Relaxed structures: R-3m NaN3(01-12) on P42/mnm MgF2(101)

4 cells of NaN3(01-12) on 3 of MgF2(101), with [01-1-1] along [10-1]; the film is strained by +0.2% and −3.1% in the plane and +0.7% along its normal. The learned potential PET-MAD placed the film on the substrate, for up to three pairs of terminations. DFT then relaxed up to 6 Å on each side of the interface, with the rest of the substrate held and the rest of the film rigid, and the same atoms of each slab alone.

The interface (96 F, 48 Mg, 84 N and 28 Na atoms), relaxed in r2SCAN+rVV10:
256
Lattice="0 5.495 0 -13.759 0 0 0 0 53.76" pbc="T T F"
F -12.851 2.258 7.361
F -8.264 2.258 7.361
F -3.678 2.258 7.361
F -12.378 5.004 7.359
F -7.792 5.004 7.359
F -3.205 5.004 7.359
Mg -13.629 0.723 8.149
Mg -9.043 0.723 8.149
Mg -4.457 0.723 8.149
Mg -11.597 3.471 8.148
Mg -7.01 3.471 8.148
Mg -2.424 3.471 8.148
F -10.572 1.837 8.814
F -5.986 1.837 8.814
F -1.399 1.837 8.814
F -10.069 4.585 8.816
F -5.483 4.585 8.816
F -0.896 4.585 8.816
F -12.857 0.598 9.938
F -8.271 0.598 9.938
F -3.684 0.598 9.938
F -12.369 3.345 9.938
F -7.782 3.345 9.938
F -3.196 3.345 9.938
Mg -11.445 1.75 10.648
Mg -6.859 1.75 10.648
Mg -2.273 1.75 10.648
Mg -9.193 4.497 10.649
Mg -4.607 4.497 10.649
Mg -0.021 4.497 10.649
F -10.568 0.156 11.413
F -5.982 0.156 11.413
F -1.395 0.156 11.413
F -10.07 2.903 11.413
F -5.484 2.903 11.413
F -0.897 2.903 11.413
F -12.371 1.682 12.424
F -7.784 1.682 12.424
F -3.198 1.682 12.424
F -12.854 4.429 12.424
F -8.268 4.429 12.424
F -3.681 4.429 12.424
Mg -11.466 0.093 13.188
Mg -6.88 0.093 13.188
Mg -2.293 0.093 13.188
Mg -9.173 2.84 13.188
Mg -4.586 2.84 13.188
Mg 0 2.84 13.188
F -10.078 1.252 13.953
F -5.491 1.252 13.953
F -0.905 1.252 13.953
F -10.561 3.999 13.953
F -5.975 3.999 13.953
F -1.388 3.999 13.953
F -12.371 0.015 14.95
F -7.784 0.015 14.95
F -3.198 0.015 14.95
F -12.854 2.762 14.95
F -8.268 2.762 14.95
F -3.681 2.762 14.95
Mg -9.173 1.173 15.715
Mg -4.586 1.173 15.715
Mg 0 1.173 15.715
Mg -11.466 3.921 15.715
Mg -6.88 3.921 15.715
Mg -2.293 3.921 15.715
F -10.561 2.332 16.479
F -5.975 2.332 16.479
F -1.388 2.332 16.479
F -10.078 5.08 16.479
F -5.491 5.08 16.479
F -0.905 5.08 16.479
F -12.854 1.095 17.476
F -8.268 1.095 17.476
F -3.681 1.095 17.476
F -12.371 3.842 17.476
F -7.784 3.842 17.476
F -3.198 3.842 17.476
Mg -11.466 2.254 18.241
Mg -6.88 2.254 18.241
Mg -2.293 2.254 18.241
Mg -9.173 5.001 18.241
Mg -4.586 5.001 18.241
Mg 0 5.001 18.241
F -10.561 0.665 19.006
F -5.975 0.665 19.006
F -1.388 0.665 19.006
F -10.078 3.413 19.006
F -5.491 3.413 19.006
F -0.905 3.413 19.006
F -12.371 2.175 20.002
F -7.784 2.175 20.002
F -3.198 2.175 20.002
F -12.854 4.923 20.002
F -8.268 4.923 20.002
F -3.681 4.923 20.002
Mg -11.466 0.587 20.767
Mg -6.88 0.587 20.767
Mg -2.293 0.587 20.767
Mg -9.173 3.334 20.767
Mg -4.586 3.334 20.767
Mg 0 3.334 20.767
F -10.068 1.746 21.536
F -0.901 1.747 21.533
F -10.569 4.479 21.518
F -5.983 4.481 21.537
F -1.416 4.471 21.539
F -5.485 1.748 21.564
F -12.368 0.507 22.529
F -7.769 0.509 22.546
F -12.852 3.269 22.531
F -8.259 3.271 22.54
F -3.191 0.525 22.561
F -3.699 3.276 22.567
Mg -13.742 1.697 23.289
Mg -9.144 1.688 23.295
Mg -11.457 4.396 23.287
Mg -6.876 4.401 23.323
Mg -2.322 4.408 23.34
Mg -4.561 1.692 23.355
F -10.066 0.081 23.967
F -5.465 0.068 24.015
F -0.894 0.082 23.96
F -10.524 2.836 24.077
F -5.953 2.841 24.14
F -1.379 2.836 24.096
F -12.766 1.566 25.036
F -8.258 1.569 25.084
F -12.312 4.324 25.095
F -3.637 1.547 25.188
F -7.759 4.349 25.152
F -3.188 4.313 25.216
Mg -9.264 5.467 25.709
Mg -0.009 5.454 25.651
Mg -4.718 5.434 25.79
Mg -11.376 2.703 25.901
Mg -6.839 2.702 25.957
Mg -2.147 2.693 25.959
F -1.128 1.171 26.523
F -10.513 1.123 26.586
F -5.959 1.133 26.573
F -10.102 4.003 26.578
F -0.816 4.006 26.561
F -5.547 3.984 26.733
N -8.041 2.642 27.836
N -12.296 2.836 28.011
N -2.579 2.631 28.199
N -8.364 1.669 28.395
N -12.411 1.783 28.523
Na -10.628 4.717 28.583
Na -0.454 4.388 28.694
Na -6.881 4.512 28.697
N -2.334 1.63 28.764
N -8.697 0.686 28.949
N -12.521 0.73 29.022
Na -3.762 4.356 29.171
N -2.078 0.634 29.314
N -5.278 0.508 29.381
N -5.369 1.68 29.425
N -5.462 2.832 29.495
N -10.636 4.102 30.985
N -0.262 4.012 31.086
N -7.348 4.095 31.376
N -10.636 3.045 31.497
Na -12.342 0.253 31.584
Na -8.907 0.315 31.565
N -0.27 2.966 31.619
N -3.583 4.054 31.58
Na -1.964 0.234 31.733
Na -5.481 0.138 31.767
N -7.258 2.993 31.754
N -3.662 2.924 31.875
N -10.637 1.989 32.008
N -7.158 1.882 32.123
N -0.277 1.922 32.15
N -3.744 1.792 32.164
N -12.33 5.271 34.119
N -8.89 5.271 34.119
N -5.45 5.271 34.119
N -2.01 5.271 34.119
Na -10.61 1.435 34.571
Na -7.17 1.435 34.571
Na -3.73 1.435 34.571
Na -0.29 1.435 34.571
N -12.329 4.182 34.571
N -8.889 4.182 34.571
N -5.45 4.182 34.571
N -2.01 4.182 34.571
N -12.329 3.094 35.022
N -8.889 3.094 35.022
N -5.45 3.094 35.022
N -2.01 3.094 35.022
N -10.61 0.929 36.99
N -7.17 0.929 36.99
N -3.73 0.929 36.99
N -0.29 0.929 36.99
Na -12.329 2.588 37.442
Na -8.89 2.588 37.442
Na -5.45 2.588 37.442
Na -2.01 2.588 37.442
N -10.609 5.335 37.442
N -7.17 5.335 37.442
N -3.73 5.335 37.442
N -0.29 5.335 37.442
N -10.609 4.247 37.894
N -7.17 4.247 37.894
N -3.73 4.247 37.894
N -0.29 4.247 37.894
N -12.33 2.082 39.862
N -8.89 2.082 39.862
N -5.45 2.082 39.862
N -2.01 2.082 39.862
N -12.329 0.993 40.313
N -8.889 0.993 40.313
N -5.45 0.993 40.313
N -2.01 0.993 40.313
Na -10.61 3.741 40.314
Na -7.17 3.741 40.314
Na -3.73 3.741 40.314
Na -0.29 3.741 40.314
N -12.329 5.4 40.765
N -8.889 5.4 40.765
N -5.45 5.4 40.765
N -2.01 5.4 40.765
N -10.608 3.254 42.754
N -7.168 3.254 42.754
N -3.728 3.254 42.754
N -0.289 3.254 42.754
N -10.615 2.159 43.169
N -7.175 2.159 43.169
N -3.736 2.159 43.169
N -0.296 2.159 43.169
Na -12.335 4.901 43.217
Na -8.895 4.901 43.217
Na -5.455 4.901 43.217
Na -2.016 4.901 43.217
N -10.623 1.064 43.58
N -7.183 1.064 43.58
N -3.743 1.064 43.58
N -0.304 1.064 43.58
N -12.338 4.517 45.74
N -8.899 4.517 45.74
N -5.459 4.517 45.74
N -2.019 4.517 45.74
Na -10.623 0.666 46.016
Na -7.183 0.666 46.016
Na -3.743 0.666 46.016
Na -0.303 0.666 46.016
N -12.342 3.386 46.068
N -8.902 3.386 46.068
N -5.463 3.386 46.068
N -2.023 3.386 46.068
N -12.346 2.268 46.394
N -8.907 2.268 46.394
N -5.467 2.268 46.394
N -2.027 2.268 46.394

The strained slab of R-3m NaN3(01-12) alone (84 N and 28 Na atoms), relaxed in r2SCAN+rVV10:
112
Lattice="0 5.495 0 -13.759 0 0 0 0 32" pbc="T T F"
N -12.338 2.873 7.06
N -8.899 2.873 7.06
N -5.459 2.873 7.06
N -2.019 2.873 7.061
N -12.337 1.753 7.383
N -8.897 1.753 7.383
N -5.458 1.753 7.383
N -2.018 1.752 7.383
Na -10.617 4.473 7.439
Na -7.178 4.473 7.439
Na -3.738 4.473 7.439
Na -0.298 4.473 7.439
N -12.336 0.62 7.705
N -8.896 0.62 7.705
N -5.456 0.62 7.705
N -2.017 0.619 7.705
N -10.616 4.091 9.856
N -7.176 4.091 9.856
N -3.736 4.091 9.857
N -0.296 4.091 9.857
Na -12.333 0.249 10.233
Na -8.893 0.249 10.233
Na -5.454 0.249 10.233
Na -2.014 0.249 10.233
N -10.613 2.995 10.269
N -7.173 2.995 10.269
N -3.734 2.995 10.269
N -0.294 2.995 10.269
N -10.611 1.897 10.681
N -7.171 1.897 10.681
N -3.731 1.897 10.681
N -0.291 1.897 10.681
N -12.329 5.251 12.675
N -8.89 5.251 12.675
N -5.45 5.251 12.675
N -2.01 5.251 12.675
Na -10.609 1.416 13.127
Na -7.17 1.416 13.127
Na -3.73 1.416 13.127
Na -0.29 1.416 13.127
N -12.329 4.163 13.127
N -8.889 4.163 13.127
N -5.45 4.163 13.127
N -2.01 4.163 13.127
N -12.329 3.075 13.579
N -8.889 3.075 13.579
N -5.45 3.075 13.579
N -2.01 3.075 13.579
N -10.61 0.909 15.547
N -7.17 0.909 15.547
N -3.73 0.909 15.547
N -0.29 0.909 15.547
Na -12.329 2.569 15.998
Na -8.889 2.569 15.998
Na -5.45 2.569 15.998
Na -2.01 2.569 15.998
N -10.609 5.316 15.998
N -7.17 5.316 15.998
N -3.73 5.316 15.998
N -0.29 5.316 15.998
N -10.609 4.228 16.45
N -7.17 4.228 16.45
N -3.73 4.228 16.45
N -0.29 4.228 16.45
N -12.329 2.062 18.418
N -8.89 2.062 18.418
N -5.45 2.062 18.418
N -2.01 2.062 18.418
N -12.329 0.974 18.87
N -8.889 0.974 18.87
N -5.45 0.974 18.87
N -2.01 0.974 18.87
Na -10.609 3.722 18.87
Na -7.17 3.722 18.87
Na -3.73 3.722 18.87
Na -0.29 3.722 18.87
N -12.329 5.381 19.322
N -8.889 5.381 19.322
N -5.45 5.381 19.322
N -2.01 5.381 19.322
N -10.608 3.235 21.31
N -7.168 3.235 21.31
N -3.728 3.235 21.31
N -0.289 3.235 21.31
N -10.615 2.139 21.725
N -7.175 2.139 21.725
N -3.736 2.139 21.725
N -0.296 2.139 21.725
Na -12.335 4.882 21.773
Na -8.895 4.882 21.773
Na -5.455 4.882 21.773
Na -2.016 4.882 21.773
N -10.623 1.045 22.136
N -7.183 1.045 22.136
N -3.743 1.045 22.136
N -0.304 1.045 22.136
N -12.338 4.498 24.296
N -8.898 4.498 24.296
N -5.459 4.498 24.296
N -2.019 4.498 24.296
Na -10.623 0.647 24.572
Na -7.183 0.647 24.572
Na -3.743 0.647 24.572
Na -0.303 0.647 24.572
N -12.342 3.367 24.624
N -8.902 3.367 24.624
N -5.462 3.367 24.624
N -2.023 3.367 24.624
N -12.346 2.248 24.95
N -8.907 2.248 24.95
N -5.467 2.248 24.95
N -2.027 2.248 24.95
